Relaxed point defects in YGaO3 (P63cm)

Each is one defect in a periodic cell, named by the atoms that it adds and removes. Nearby atoms may have rearranged, and its site needn't be the most stable one. Unless it was free, the lattice is the bulk crystal's, which may come from another functional.

One interstitial Ga atom (Ga19O54Y18, charge +1), loosely relaxed in r2SCAN:
91
Lattice="9.0788 5.2417 0 0 10.4833 0 0 0 11.6222" pbc="T T T"
Y 9.066 5.256 0.033
Y 3.031 1.772 0.387
Y 6.024 3.5 0.385
Y 6.041 6.999 0.454
Y 9.071 8.747 0.456
Y 3.019 8.762 0.472
Y 9.057 12.249 0.472
O 5.172 12.004 0.924
O 2.106 3.659 1.234
O 4.853 5.245 1.232
O 2.081 6.874 1.273
O 8.118 6.899 1.309
O 1.893 10.516 1.306
O 8.097 14.098 1.305
O 5.184 9.12 1.379
O 7.666 10.552 1.382
Ga 5.9 10.74 2.309
O 3.03 1.85 2.934
O 0.125 3.484 2.922
O 5.952 3.539 2.933
O 5.993 6.872 2.922
O 0.025 6.934 2.953
O 3.058 8.684 2.952
Ga 2.054 3.518 3.152
Ga 4.998 5.218 3.151
Ga 2.008 7.001 3.173
Ga 8.054 7.006 3.18
Ga 2.037 10.508 3.176
Ga 8.034 13.968 3.175
Ga 5.002 8.447 3.304
Ga 8.334 10.371 3.302
O 3.012 5.259 3.402
Ga 4.907 12.461 3.412
O 9.076 15.719 3.386
O 6.596 9.53 3.635
O 1.929 7.136 5.049
O 7.982 7.134 5.023
O 2.184 10.512 5.024
O 7.955 13.843 5.023
O 1.959 3.368 5.051
O 5.177 5.227 5.05
O 4.847 8.523 5.145
O 8.345 10.544 5.144
O 4.946 12.393 5.239
Y 3.015 5.257 5.809
Y 9.067 5.253 5.763
Y 6.076 10.43 5.794
Y 2.997 1.761 6.329
Y 0.027 3.496 6.289
Y 6.049 3.524 6.329
Y 0.023 7.022 6.306
Y 6.031 6.964 6.29
Y 2.983 8.73 6.306
O 0.895 1.592 7.109
O 3.931 3.669 7.135
O 1.183 5.246 7.128
O 7.246 5.26 7.109
O 3.939 6.836 7.13
O 6.999 8.84 7.053
O 0.889 8.937 7.108
O 4.167 10.472 7.07
O 7 12.107 7.068
O 2.99 1.754 8.791
O 0.003 3.496 8.778
O 6.061 3.526 8.791
O 0.035 7.02 8.765
O 6.048 6.985 8.778
O 2.978 8.72 8.764
Ga 7.092 8.68 8.925
Ga 3.958 10.468 8.914
Ga 7.11 12.287 8.913
Ga 0.985 1.749 8.994
Ga 4.011 3.53 8.984
Ga 0.996 5.263 8.999
Ga 7.067 5.26 8.993
Ga 4.018 7.009 9
Ga 0.994 8.756 9.001
O 6.062 10.467 9.045
O 2.993 5.294 9.275
O 9.071 5.251 9.278
O 4.084 3.403 10.828
O 7.149 8.583 10.814
O 3.844 10.434 10.768
O 7.195 12.367 10.769
O 1.045 1.9 10.88
O 0.774 5.259 10.88
O 6.906 5.284 10.879
O 4.131 7.198 10.88
O 1.072 8.622 10.897
Y 6.047 10.485 11.202
Y 3.003 5.276 11.606

One interstitial Ga atom (Ga19O54Y18, charge +2, atomic moments summing to 0.8 μB), loosely relaxed in r2SCAN:
91
Lattice="9.0788 5.2417 0 0 10.4833 0 0 0 11.6222" pbc="T T T"
Y 9.068 5.255 0.029
Y 2.997 1.776 0.384
Y 6.037 3.531 0.384
Y 6.043 7.005 0.448
Y 9.063 8.751 0.448
Y 3.013 8.755 0.457
Y 9.063 12.248 0.457
O 5.165 12.013 1.096
O 2.092 3.66 1.24
O 4.858 5.257 1.239
O 2.08 6.874 1.271
O 8.121 6.896 1.309
O 1.894 10.508 1.304
O 8.105 14.094 1.305
O 5.183 9.113 1.379
O 7.668 10.548 1.379
Ga 5.927 10.691 2.22
O 3.013 1.847 2.915
O 0.088 3.501 2.925
O 5.965 3.551 2.916
O 0.025 6.934 2.95
O 5.998 6.911 2.926
O 3.056 8.682 2.95
Ga 4.998 5.249 3.15
Ga 2.027 3.533 3.15
Ga 2.011 6.993 3.173
Ga 8.067 6.989 3.179
Ga 2.022 10.482 3.174
Ga 8.064 13.97 3.173
Ga 4.97 8.45 3.327
Ga 8.347 10.401 3.326
Ga 4.845 12.565 3.327
O 3.012 5.258 3.398
O 0.002 10.474 3.384
O 6.483 9.727 3.671
O 1.962 3.364 5.037
O 5.18 5.222 5.036
O 1.931 7.131 5.048
O 7.982 7.137 5.017
O 2.188 10.499 5.016
O 7.966 13.835 5.015
O 4.977 12.339 5.131
O 4.862 8.513 5.161
O 8.347 10.526 5.16
Y 9.072 5.247 5.77
Y 3.018 5.25 5.814
Y 6.079 10.43 5.87
Y 3.002 1.752 6.303
Y 0.038 3.486 6.297
Y 6.055 3.515 6.303
Y 6.036 6.949 6.297
Y 0.028 7.014 6.312
Y 2.985 8.721 6.313
O 0.914 1.582 7.102
O 3.949 3.638 7.116
O 1.19 5.241 7.136
O 7.246 5.238 7.101
O 3.94 6.828 7.137
O 7.014 8.813 7.062
O 0.895 8.927 7.112
O 4.156 10.48 7.07
O 6.998 12.122 7.069
O 2.99 1.755 8.795
O 0.008 3.481 8.785
O 6.061 3.527 8.794
O 0.024 7.015 8.781
O 6.058 6.974 8.785
O 2.988 8.727 8.781
Ga 7.1 8.665 8.926
Ga 3.945 10.476 8.917
Ga 7.108 12.301 8.917
Ga 0.99 1.743 8.991
Ga 4.021 3.514 8.983
Ga 1.001 5.25 9.002
Ga 7.07 5.252 8.99
Ga 4.029 6.998 9.003
Ga 0.995 8.754 9.001
O 6.06 10.467 9.027
O 3.01 5.266 9.278
O 9.071 5.251 9.275
O 4.104 3.369 10.847
O 7.136 8.602 10.816
O 3.865 10.469 10.786
O 7.153 12.367 10.786
O 1.045 1.898 10.885
O 0.78 5.257 10.881
O 6.909 5.282 10.884
O 4.131 7.192 10.881
O 1.071 8.622 10.897
Y 6.048 10.484 11.168
Y 3.006 5.271 11.607

O in place of one Y atom (Ga18O55Y17, charge +1, atomic moments summing to 1.7 μB), loosely relaxed in r2SCAN:
90
Lattice="9.0788 5.2417 0 0 10.4833 0 0 0 11.6222" pbc="T T T"
Y 3.035 5.258 0.007
Y 6.05 10.479 0.027
Y 3.023 1.806 0.369
Y 0.049 3.523 0.367
Y 6.08 6.941 0.391
Y 2.969 8.738 0.391
Y 9.073 12.288 0.433
Y 6.103 14.003 0.432
O 0.121 0.212 0.711
O 8.507 6.566 1.219
O 1.433 10.651 1.22
O 2.104 3.647 1.314
O 4.897 5.248 1.308
O 2.095 6.866 1.307
O 5.094 8.823 1.28
O 7.934 10.477 1.279
O 5.105 12.11 1.279
O 8.133 14.092 1.39
O 6.26 6.971 2.845
O 2.905 8.907 2.846
O 9.01 8.617 2.895
O 2.956 12.113 2.895
O 9.054 12.204 3.006
O 6.04 13.943 3.006
Ga 5.066 8.775 3.126
Ga 1.99 3.45 3.166
Ga 5.071 5.205 3.167
Ga 1.971 6.995 3.167
Ga 8.07 10.457 3.152
Ga 5.02 12.217 3.152
Ga 8.04 13.93 3.239
Ga 8.112 6.956 3.304
Ga 1.967 10.504 3.304
O 3.018 5.231 3.427
O 6.054 10.486 3.392
O 0.002 0.006 3.513
O 1.913 3.315 5.025
O 5.233 5.269 5.027
O 1.946 7.166 5.027
O 4.939 8.554 4.967
O 8.235 10.439 5.028
O 4.923 12.352 5.027
O 7.992 13.847 5.098
O 8.002 7.108 5.159
O 2.154 10.485 5.159
Y 3.027 5.242 5.771
Y 6.044 10.472 5.774
Y 9.071 15.711 5.896
Y 6.038 6.987 6.306
Y 3.031 8.723 6.305
Y 9.071 8.745 6.316
Y 3.038 12.228 6.315
Y 9.075 12.207 6.27
Y 6.032 13.963 6.271
O 3.944 3.66 7.088
O 1.197 5.246 7.087
O 3.944 6.831 7.096
O 6.951 8.888 7.092
O 4.221 10.462 7.094
O 6.967 12.067 7.08
O 0.925 1.603 7.183
O 7.205 5.228 7.168
O 0.926 8.852 7.166
O 6.024 7.03 8.783
O 3.074 8.731 8.784
O 9.037 8.803 8.764
O 3.104 12.228 8.763
O 9.049 12.185 8.759
O 6.027 13.929 8.758
Ga 1.068 1.847 9.017
Ga 4.048 3.497 8.985
Ga 6.953 5.228 9.024
Ga 1.004 5.254 8.985
Ga 4.037 6.992 8.994
Ga 1.053 8.633 9.024
Ga 7.047 8.745 8.993
Ga 4.049 10.477 8.994
Ga 7.048 12.21 8.981
O 0.006 10.482 9.148
O 3.034 5.256 9.248
O 6.04 10.463 9.268
O 1.211 2.098 10.783
O 6.788 5.237 10.822
O 1.137 8.503 10.824
O 4.124 3.385 10.868
O 0.868 5.266 10.868
O 4.12 7.139 10.888
O 7.155 8.581 10.894
O 3.853 10.489 10.894
O 7.129 12.351 10.862

O in place of one Y atom (Ga18O55Y17, charge +3, atomic moments summing to 1.7 μB), loosely relaxed in r2SCAN:
90
Lattice="9.0788 5.2417 0 0 10.4833 0 0 0 11.6222" pbc="T T T"
Y 2.888 5.176 0.023
Y 6.076 10.502 0.098
O 8.45 8.377 0.242
Y 6.036 3.487 0.447
Y 3.037 1.777 0.541
Y 5.898 6.879 0.47
Y 3.012 8.744 0.475
Y 9.048 12.235 0.541
O 8.263 7.246 1.017
O 2.03 3.611 1.344
O 4.805 5.2 1.302
O 2.069 6.844 1.315
O 5.155 8.815 1.291
O 1.839 10.51 1.303
O 5.144 12.094 1.312
O 8.148 14.187 1.289
O 7.907 10.502 1.36
O 6.201 6.887 2.868
O 3.042 8.76 2.94
O 3.068 12.216 3.036
O 6.049 13.971 2.963
O 9.055 12.298 3.056
Ga 2.101 3.502 3.171
Ga 5.066 5.19 3.196
Ga 2.055 7.008 3.18
O 9.055 8.676 3.155
Ga 5.025 8.78 3.17
Ga 2.034 10.491 3.178
Ga 8.009 10.573 3.168
Ga 5.054 12.246 3.203
Ga 8.028 14.019 3.169
Ga 8.042 6.993 3.297
O 9.034 5.353 3.353
O 6.003 10.496 3.434
O 3.069 5.248 3.45
O 1.937 3.379 5.03
O 2.006 7.134 5.045
O 4.968 8.57 5.026
O 2.144 10.428 5.05
O 8.211 10.451 5.005
O 7.965 13.911 5.049
O 5.232 5.237 5.074
O 7.991 7.13 5.13
O 5.018 12.386 5.085
Y 3.059 5.237 5.821
Y 9.07 5.237 5.836
Y 6.047 10.483 5.811
Y 0.009 7 6.08
Y 0.018 3.509 6.25
Y 3.043 12.216 6.183
Y 6.047 6.987 6.285
Y 3.031 8.723 6.308
Y 6.064 13.976 6.352
O 0.97 1.62 7.04
O 6.988 8.882 7.025
O 3.931 3.568 7.138
O 1.142 5.287 7.051
O 0.899 8.806 7.126
O 7.208 5.278 7.16
O 3.986 6.836 7.16
O 4.209 10.506 7.159
O 7.069 12.07 7.159
O 6.056 3.499 8.831
O 3.02 8.728 8.809
O 9.065 8.711 8.754
Ga 0.957 1.722 8.886
Ga 1.06 5.184 8.899
O 0.041 6.98 8.917
O 6.108 7.089 8.923
Ga 7.114 8.761 8.861
O 2.992 12.182 8.869
Ga 4.035 3.489 9.029
Ga 7.057 5.26 9.03
Ga 4.026 6.995 9.023
Ga 1.04 8.735 9.007
Ga 4.027 10.427 9.048
Ga 7.082 12.217 9.035
O 0.005 0.022 9.224
O 3.008 5.19 9.24
O 6.15 10.343 9.344
O 1.325 1.836 10.712
O 0.751 5.488 10.701
O 4.09 3.359 10.896
O 6.943 5.273 10.91
O 4.057 7.077 10.886
O 1.082 8.639 10.883
O 3.921 10.471 10.908
O 7.124 12.358 10.893
O 7.359 8.489 11.025
Y 0.059 10.462 11.574

O in place of one Y atom (Ga18O55Y17, charge -1), loosely relaxed in r2SCAN:
90
Lattice="9.0788 5.2417 0 0 10.4833 0 0 0 11.6222" pbc="T T T"
Y 2.984 5.225 0.005
Y 9.063 5.303 0.014
O 8.332 9.047 0.32
Y 0.025 6.954 0.405
Y 2.886 1.83 0.495
Y 6.035 3.527 0.481
Y 2.994 8.754 0.455
Y 6.07 6.993 0.578
O 7.924 10.233 1.102
O 4.885 5.265 1.32
O 2.093 6.889 1.317
O 5.096 8.915 1.285
O 1.844 10.479 1.318
O 5.095 12.113 1.301
O 8.142 14.056 1.301
O 2.195 3.702 1.378
O 8.042 6.61 1.416
O 8.992 12.06 2.878
O 6.03 3.505 2.99
O 5.975 7.04 3.029
O 3.027 8.741 3.001
O 3.018 12.192 3.02
Ga 1.989 3.496 3.174
Ga 5.024 5.269 3.198
Ga 2.026 6.975 3.186
Ga 8.088 6.986 3.183
Ga 5.018 8.743 3.178
O 9.062 8.721 3.216
Ga 8.112 10.375 3.22
Ga 2.021 10.469 3.203
Ga 5.017 12.252 3.174
Ga 8.051 13.948 3.169
O 6.132 10.469 3.372
O 3.042 5.305 3.49
O 0.042 10.402 3.495
O 4.976 12.35 5.045
O 7.986 13.797 5.05
O 2.005 3.378 5.062
O 5.212 5.252 5.073
O 1.888 7.144 5.057
O 7.98 7.06 5.058
O 4.954 8.643 5.063
O 2.181 10.488 5.096
O 8.22 10.527 5.107
Y 3.048 5.263 5.83
Y 0.001 10.459 5.826
Y 6.059 10.493 5.788
Y 0.017 3.498 6.167
Y 6.048 3.5 6.274
Y 6.063 7.013 6.263
Y 3.023 8.746 6.286
Y 3.041 12.233 6.285
Y 9.057 12.234 6.319
O 7.023 8.888 7.041
O 0.921 1.634 7.102
O 3.979 3.638 7.085
O 1.179 5.241 7.105
O 7.179 5.261 7.115
O 4.001 6.882 7.13
O 0.937 8.882 7.107
O 4.217 10.468 7.109
O 6.928 12.085 7.122
O 3.067 12.242 8.719
O 9.022 12.288 8.734
O 3.005 8.742 8.79
O 9.07 8.77 8.785
O 6.063 13.982 8.794
O 6.141 7.109 8.865
Ga 7.15 8.791 8.926
Ga 1.003 1.762 8.985
Ga 4.058 3.496 8.991
Ga 1.043 5.248 8.971
Ga 7.068 5.25 9.009
Ga 4.067 7.012 9.026
Ga 0.974 8.75 9.003
Ga 3.993 10.484 8.979
Ga 7.064 12.254 8.999
O 3.129 5.236 9.193
O 9.024 5.215 9.2
O 6.081 10.41 9.264
O 1.154 1.753 10.793
O 0.989 5.506 10.752
O 3.837 10.512 10.844
O 4.106 3.346 10.868
O 6.87 5.269 10.873
O 4.133 7.15 10.885
O 1.056 8.625 10.872
O 7.1 12.35 10.879
O 7.214 8.693 11.023
Y 5.904 10.556 11.6

O in place of one Y atom (Ga18O55Y17, charge -3), loosely relaxed in r2SCAN:
90
Lattice="9.0788 5.2417 0 0 10.4833 0 0 0 11.6222" pbc="T T T"
Y 6.054 10.487 0.031
Y 2.983 1.743 0.491
Y 0.018 3.456 0.49
Y 6.114 3.539 0.481
Y 6.114 6.938 0.462
Y 0.007 7.065 0.481
Y 2.952 8.764 0.464
O 5.113 8.855 1.305
O 7.924 10.489 1.32
O 5.12 12.107 1.32
O 2.119 3.67 1.401
O 4.861 5.24 1.351
O 2.107 6.831 1.352
O 8.098 6.973 1.373
O 1.988 10.5 1.373
O 8.091 14.015 1.391
O 3.037 1.782 3.083
O 0.025 3.523 3.082
O 6.005 3.499 3.083
O 0.027 6.951 3.083
O 6.017 6.97 3.065
O 3.028 8.696 3.065
Ga 2.017 3.495 3.25
Ga 5.026 5.237 3.217
Ga 2.022 6.972 3.217
Ga 8.075 6.983 3.203
Ga 5.026 8.705 3.178
Ga 2.009 10.485 3.203
Ga 8.093 10.478 3.196
Ga 5.027 12.248 3.195
Ga 8.072 13.983 3.211
O 6.049 10.479 3.443
O 3.023 5.236 3.511
O 9.077 15.723 3.514
O 1.931 3.345 5.128
O 5.177 5.236 5.098
O 1.944 7.102 5.098
O 8.003 7.103 5.098
O 4.964 8.599 5.067
O 2.148 10.482 5.099
O 8.208 10.457 5.088
O 4.951 12.337 5.088
O 7.991 13.843 5.094
Y 6.043 10.467 5.8
Y 3.019 5.23 5.855
Y 9.067 15.706 5.909
Y 6.034 6.985 6.28
Y 3.032 8.719 6.28
Y 9.067 8.728 6.309
Y 3.023 12.217 6.309
Y 9.072 12.197 6.271
Y 6.026 13.956 6.27
O 3.938 3.634 7.12
O 1.177 5.229 7.12
O 7.129 5.233 7.106
O 3.946 6.834 7.123
O 0.966 8.79 7.106
O 6.957 8.872 7.097
O 4.205 10.462 7.096
O 6.965 12.065 7.085
O 0.926 1.604 7.206
O 6.029 7.028 8.743
O 3.072 8.736 8.742
O 9.02 8.815 8.734
O 9.023 12.145 8.721
O 3.122 12.219 8.734
O 6.005 13.888 8.721
Ga 4.042 3.463 9.033
Ga 0.976 5.233 9.033
Ga 6.9 5.173 9.016
Ga 4.04 6.999 9.024
Ga 1.03 8.562 9.016
Ga 7.048 8.729 8.997
Ga 4.036 10.469 8.997
Ga 7.045 12.203 8.986
O 8.8 15.241 9.028
Ga 1.125 1.951 9.082
O 3.017 5.228 9.244
O 6.044 10.47 9.237
O 0.295 0.529 9.965
O 1.478 2.561 10.769
O 6.55 5.234 10.784
O 1.26 8.289 10.783
O 4.176 3.357 10.891
O 0.816 5.297 10.891
O 4.113 7.124 10.881
O 7.138 8.617 10.867
O 3.891 10.49 10.867
O 7.132 12.355 10.855
Y 3.01 5.218 11.615

O in place of one Y atom (Ga18O55Y17, charge -5), loosely relaxed in r2SCAN:
90
Lattice="9.0788 5.2417 0 0 10.4833 0 0 0 11.6222" pbc="T T T"
Y 0.03 0.097 0.061
Y 2.98 1.791 0.435
Y 0.042 6.92 0.449
Y 3.062 8.731 0.406
Y 6.108 6.997 0.475
Y 6.081 13.948 0.453
O 4.9 5.186 1.191
O 2.169 6.841 1.246
O 5.108 8.858 1.228
O 5.085 12.123 1.234
O 2.305 3.683 1.292
O 1.954 10.465 1.279
O 8.165 14.071 1.278
O 7.767 10.731 1.391
O 8.109 6.716 1.482
O 6.017 3.48 2.939
O 5.818 6.881 2.929
O 2.943 1.778 2.981
O 0.163 6.972 2.958
O 3.043 8.657 2.967
Ga 2.135 3.523 3.124
Ga 5.047 5.195 3.122
Ga 7.823 7.427 3.135
Ga 8.262 10.367 3.112
Ga 4.887 12.33 3.146
Ga 2.087 7.002 3.166
Ga 5.072 8.733 3.168
Ga 2.169 10.402 3.194
Ga 8.23 13.892 3.152
O 0.297 3.588 3.335
O 3.085 5.282 3.444
O 6.95 9.036 3.44
O 0.318 10.094 3.486
O 5.013 10.565 3.592
O 8.036 6.963 4.94
O 8.214 10.678 5
O 7.983 13.794 5.032
O 2.143 3.377 5.092
O 5.228 5.21 5.061
O 1.968 7.112 5.086
O 4.92 8.454 5.122
O 2.298 10.505 5.111
O 4.984 12.52 5.089
Y 6.021 10.448 5.601
Y 0.08 10.441 5.707
Y 3.088 5.252 5.808
Y 0.042 3.504 5.916
Y 6.101 6.96 6.241
Y 0.004 6.997 6.29
Y 3.078 8.726 6.29
Y 3.101 12.244 6.288
Y 6.103 13.98 6.267
O 0.926 1.672 7.032
O 7.09 8.852 7.002
O 4.023 3.673 7.111
O 1.141 5.186 7.053
O 7.313 5.224 7.052
O 3.985 6.829 7.115
O 0.965 8.895 7.087
O 4.291 10.45 7.078
O 6.966 12.057 7.055
O 6.089 6.928 8.67
O 3.107 12.218 8.677
O 9.072 12.282 8.685
O 0.02 3.483 8.798
O 3.051 8.733 8.761
O 6.123 13.987 8.75
Ga 0.997 1.765 8.925
Ga 1.001 5.193 8.937
Ga 7.126 8.724 8.922
Ga 7.087 12.225 8.94
Ga 4.086 3.485 8.957
Ga 7.111 5.232 8.956
Ga 4.084 6.955 8.977
Ga 1.005 8.751 8.985
Ga 4.1 10.492 8.96
O 3.076 5.203 9.164
O 6.11 10.513 9.177
O 9.065 15.708 9.182
O 1.237 1.699 10.733
O 0.933 5.455 10.729
O 6.931 8.537 10.738
O 4.16 3.328 10.79
O 6.955 5.251 10.84
O 4.139 7.092 10.818
O 1.082 8.652 10.848
O 3.937 10.478 10.811
O 7.179 12.363 10.809
Y 2.995 5.199 11.561
Y 6.124 10.434 11.607

O in place of one Y atom (Ga18O55Y17, charge +2, atomic moments summing to 2.6 μB), loosely relaxed in r2SCAN:
90
Lattice="9.0788 5.2417 0 0 10.4833 0 0 0 11.6222" pbc="T T T"
Y 3.057 5.244 0.019
Y 6.044 10.47 0.034
Y 0.014 7.001 0.204
Y 3.043 1.804 0.354
Y 0.06 3.51 0.375
Y 6.066 6.932 0.365
Y 2.971 8.729 0.39
Y 6.11 13.979 0.476
O 0.141 0.211 0.655
O 8.515 6.498 1.145
O 1.401 10.639 1.162
O 2.112 3.636 1.319
O 4.909 5.251 1.314
O 2.031 6.86 1.298
O 5.089 8.815 1.285
O 7.973 10.512 1.269
O 5.109 12.1 1.297
O 8.224 13.826 1.487
O 6.288 6.963 2.823
O 2.888 8.921 2.832
O 8.995 8.598 2.88
O 2.943 12.102 2.894
O 6.029 3.495 3.011
Ga 2.023 7.024 3.143
Ga 5.069 8.78 3.124
Ga 8.022 10.422 3.126
O 9.005 12.269 3.11
Ga 1.992 3.447 3.165
Ga 5.061 5.225 3.174
Ga 5.012 12.222 3.159
Ga 1.964 10.512 3.335
Ga 7.979 14.002 3.31
O 3.021 5.248 3.421
Ga 8.093 6.981 3.359
O 6.051 10.48 3.391
O 9.065 5.279 3.494
O 1.906 3.318 5.018
O 5.236 5.291 5.033
O 1.918 7.181 4.995
O 4.934 8.551 4.956
O 8.254 10.466 4.988
O 4.926 12.358 5.025
O 7.983 13.881 5.141
O 7.994 7.123 5.189
O 2.142 10.488 5.168
Y 3.026 5.248 5.763
Y 6.041 10.476 5.778
Y 9.067 5.25 5.921
Y 6.022 3.497 6.296
Y 6.037 6.996 6.335
Y 3.035 8.733 6.306
Y 9.073 8.752 6.325
Y 3.04 12.235 6.322
Y 9.068 12.22 6.288
O 3.93 3.667 7.082
O 1.195 5.263 7.071
O 3.936 6.835 7.089
O 6.951 8.901 7.1
O 4.223 10.468 7.093
O 6.965 12.066 7.078
O 0.934 1.613 7.187
O 7.212 5.243 7.181
O 0.921 8.857 7.157
O 6.022 13.939 8.745
O 6.024 7.018 8.81
O 3.075 8.732 8.767
O 9.047 8.8 8.752
O 3.107 12.236 8.774
O 9.051 12.181 8.808
Ga 1.076 1.86 9.028
Ga 4.053 3.5 8.989
Ga 1.027 5.239 8.962
Ga 6.966 5.223 9.046
Ga 4.032 6.992 8.992
Ga 1.058 8.664 9.002
Ga 7.052 8.749 8.999
Ga 4.052 10.472 8.995
Ga 7.022 12.203 8.968
O 9.072 5.257 9.143
O 3.046 5.25 9.251
O 6.036 10.455 9.274
O 1.211 2.083 10.801
O 0.904 5.198 10.845
O 1.16 8.551 10.797
O 7.083 12.358 10.841
O 4.156 3.381 10.885
O 6.815 5.195 10.852
O 4.111 7.136 10.894
O 7.164 8.579 10.901
O 3.857 10.477 10.897

O in place of one Y atom (Ga18O55Y17, charge -2, atomic moments summing to 0.9 μB), loosely relaxed in r2SCAN:
90
Lattice="9.0788 5.2417 0 0 10.4833 0 0 0 11.6222" pbc="T T T"
Y 2.977 5.21 0.007
Y 0.057 6.987 0.396
Y 3.034 8.747 0.432
Y 2.94 1.8 0.495
Y 6.052 3.521 0.476
Y 6.126 7.055 0.534
O 8.053 9.068 0.901
O 4.905 5.281 1.303
O 2.106 6.889 1.309
O 5.082 8.931 1.312
O 7.976 10.434 1.317
O 1.869 10.46 1.308
O 5.135 12.09 1.296
O 8.16 14.071 1.293
O 2.232 3.672 1.382
O 8.096 6.621 1.412
O 6.047 3.51 2.984
O 6.004 7.051 3.026
O 3.024 8.73 3.026
O 9.049 12.146 2.952
O 3.031 12.174 3.018
Ga 1.989 3.495 3.171
Ga 5.035 5.282 3.172
Ga 2.023 6.994 3.19
Ga 8.084 7.019 3.179
Ga 5.031 8.744 3.191
Ga 2.03 10.463 3.195
Ga 5.034 12.238 3.162
Ga 8.076 13.967 3.164
O 9.068 8.754 3.253
Ga 8.122 10.45 3.285
O 6.119 10.47 3.438
O 3.037 5.313 3.478
O 0.057 10.412 3.488
O 4.976 12.356 5.04
O 8.001 13.809 5.045
O 2.003 3.37 5.061
O 5.203 5.251 5.051
O 1.896 7.139 5.071
O 7.978 7.066 5.061
O 4.964 8.628 5.075
O 2.189 10.493 5.089
O 8.22 10.535 5.147
Y 3.034 5.26 5.816
Y 0.009 10.462 5.81
Y 6.05 10.498 5.819
Y 0.012 3.487 6.188
Y 6.058 3.497 6.243
Y 6.048 6.978 6.268
Y 3.027 8.747 6.278
Y 3.047 12.237 6.277
Y 9.07 12.247 6.33
O 0.934 1.626 7.092
O 3.99 3.648 7.076
O 1.168 5.231 7.11
O 7.215 5.217 7.076
O 3.938 6.868 7.097
O 0.948 8.894 7.102
O 6.997 8.865 7.064
O 4.202 10.473 7.091
O 6.955 12.12 7.09
O 6.042 6.947 8.693
O 3.082 12.253 8.707
O 9.034 12.292 8.736
O 6.059 3.499 8.789
O 9.059 8.738 8.76
O 3.024 8.752 8.781
Ga 7.08 8.735 8.928
Ga 1.001 1.766 8.979
Ga 4.057 3.494 8.984
Ga 1.006 5.216 8.985
Ga 7.05 5.24 8.985
Ga 4.049 6.977 9.004
Ga 0.991 8.759 8.992
Ga 4.03 10.514 8.978
Ga 7.055 12.264 8.987
O 3.085 5.207 9.194
O 9.023 5.22 9.188
O 6.055 10.555 9.173
O 6.829 8.566 10.721
O 1.211 1.731 10.779
O 0.934 5.441 10.778
O 3.895 10.503 10.844
O 4.123 3.348 10.865
O 6.891 5.267 10.862
O 4.103 7.109 10.867
O 1.082 8.634 10.856
O 7.14 12.349 10.88
Y 0.004 0.076 11.62
Y 6.014 10.473 11.555

O in place of one Y atom (Ga18O55Y17, charge -4, atomic moments summing to 0.9 μB), loosely relaxed in r2SCAN:
90
Lattice="9.0788 5.2417 0 0 10.4833 0 0 0 11.6222" pbc="T T T"
Y 0.019 0.116 0.047
Y 2.973 1.786 0.428
Y 0.037 6.909 0.449
Y 3.052 8.73 0.395
Y 6.089 13.962 0.42
Y 6.114 7.006 0.462
O 4.903 5.19 1.214
O 5.1 12.134 1.235
O 2.303 3.66 1.327
O 2.162 6.845 1.26
O 5.107 8.856 1.259
O 1.932 10.461 1.269
O 8.172 14.074 1.262
O 7.786 10.691 1.408
O 8.101 6.769 1.452
O 5.865 6.893 2.947
O 6.069 13.977 2.942
O 0.146 6.986 2.971
O 3.034 8.685 2.961
O 2.999 12.212 2.982
Ga 2.114 3.488 3.142
Ga 5.05 5.204 3.125
Ga 7.849 7.417 3.132
Ga 8.305 10.418 3.138
Ga 4.943 12.358 3.114
Ga 8.175 13.927 3.145
Ga 2.081 6.997 3.167
Ga 5.013 8.656 3.179
Ga 2.09 10.418 3.171
O 0.245 3.55 3.31
O 3.076 5.278 3.445
O 6.916 9.126 3.526
O 0.222 10.194 3.46
O 5.317 10.564 3.531
O 5.225 5.198 5.044
O 8.002 7.016 4.958
O 8.263 10.661 5.038
O 4.983 12.45 5.04
O 7.993 13.794 5.035
O 2.126 3.359 5.075
O 1.976 7.124 5.076
O 4.892 8.481 5.104
O 2.285 10.482 5.076
Y 6.076 10.432 5.665
Y 0.056 10.456 5.702
Y 3.078 5.246 5.802
Y 0.051 3.501 6.006
Y 6.083 6.955 6.235
Y 6.098 13.964 6.248
Y 0.023 7.009 6.293
Y 3.061 8.726 6.303
Y 3.091 12.221 6.278
O 0.938 1.643 7.027
O 7.283 5.215 7.044
O 7.06 8.847 7.008
O 4.021 3.642 7.087
O 1.17 5.204 7.058
O 3.977 6.826 7.108
O 0.958 8.916 7.09
O 4.285 10.451 7.077
O 6.973 12.061 7.06
O 0.02 3.484 8.729
O 6.081 6.932 8.67
O 0 7.033 8.688
O 3.092 12.213 8.678
O 6.108 13.98 8.745
O 3.05 8.73 8.767
Ga 1.007 1.757 8.93
Ga 1.008 5.205 8.945
Ga 7.1 5.234 8.948
Ga 7.118 8.719 8.929
Ga 7.087 12.219 8.946
Ga 4.081 3.476 8.95
Ga 4.078 6.95 8.977
Ga 1.004 8.756 8.986
Ga 4.097 10.485 8.966
O 3.077 5.192 9.163
O 9.058 5.236 9.179
O 6.107 10.503 9.173
O 1.23 1.72 10.74
O 0.929 5.432 10.743
O 6.947 8.539 10.744
O 4.154 3.328 10.794
O 6.94 5.252 10.83
O 4.128 7.082 10.824
O 1.077 8.653 10.847
O 3.948 10.477 10.823
O 7.177 12.354 10.811
Y 2.98 5.184 11.574
Y 6.147 10.422 11.615
